Relaxed surfaces of HfMgAuB3 (P-3m1)

Miller indices refer to the conventional cell with roughly a = 3.1 Å, c = 17.0 Å. A slab's termination, or an adsorbate's site, needn't be the most stable one. Unless it was free, the lattice is the bulk crystal's, which may come from another functional.

A (0001) slab (2 Au, 6 B, 2 Hf and 2 Mg atoms), relaxed in r2SCAN:
12
Lattice="3.1116 0 0 -1.5558 2.6947 0 0 0 29.6347" pbc="T T F"
Au 1.556 0.898 7.565
Mg 0 0 9.611
B 1.556 0.898 11.328
B 0 1.796 11.33
Hf 0 0 13.068
B 1.556 0.898 14.817
B 0 1.796 14.818
Hf 0 0 16.567
B 1.556 0.898 18.305
B 0 1.796 18.307
Mg 0 0 20.024
Au 0 1.796 22.07
